Cu3PAs (P-6m2)

Cu3PAs was derived from Zn3PAs (P-6m2; itself a randomly generated crystal) by replacing Zn by Cd, then replacing Cd by Cu.

VASP relaxed the cell in PBEsol, with PBE PAW potentials (P, Cu, As), a 500 eV cutoff, Gaussian smearing of 0.1 eV. A copy was also relaxed with the machine-learned potential PET-OMAD-S.

Computing times, on virtual CPUs of a shared server
Method | k-points | One run
PBEsol (VASP) | 9×9×5 | not given
SCAN (GPAW) | 9×9×5 | 97 s on 2 CPUs
PET-OMAD-S | n/a | under 1 s on 1 CPU
One run is the wall time to compute the 5-atom cell from scratch, at fixed geometry with those k-points, plus any analysis of its bands, orbitals and charges, which differs between methods.

A machine-learned potential finds that this structure, once disturbed, distorts and gains at least 65 meV per atom. The density of states is a broadened average over interpolated bands, and can be 20% or more from the value at the Fermi level itself. The formation energy's elemental references include orthorhombic P.

Property | Method and value
Formation energy (eV/atom) | PBEsol gives 0.210, PET-OMAD-S gives 0.204
Volume per atom (Å³) | PBEsol gives 16.79, PET-OMAD-S gives 16.71
Density of states at E_F (states/eV per atom) | PBEsol gives 0.75
Highest phonon at Γ (cm⁻¹) | PBEsol gives 410, PET-OMAD-S gives 426

It has no band gap in PBEsol, and the states at the Fermi level are mainly Cu d and As p. Local-orbital optB88-vdW in the program CP2K disagrees on the volume per atom, giving 18.03 Å³.

At 0 K, PBEsol finds it unstable, with imaginary vibration at the zone centre (down to 118i cm⁻¹). In PBEsol it is unstable against its elements.

{"space_group": "P-6m2 (No. 187)", "abc_angstrom": [3.792, 3.792, 6.741], "angles": [90, 90, 120], "sites": [["P", "1b", 0, 0, 0.5], ["Cu", "1f", 0.6667, 0.3333, 0.5], ["Cu", "2g", 0, 0, 0.1756], ["As", "1e", 0.6667, 0.3333, 0]]}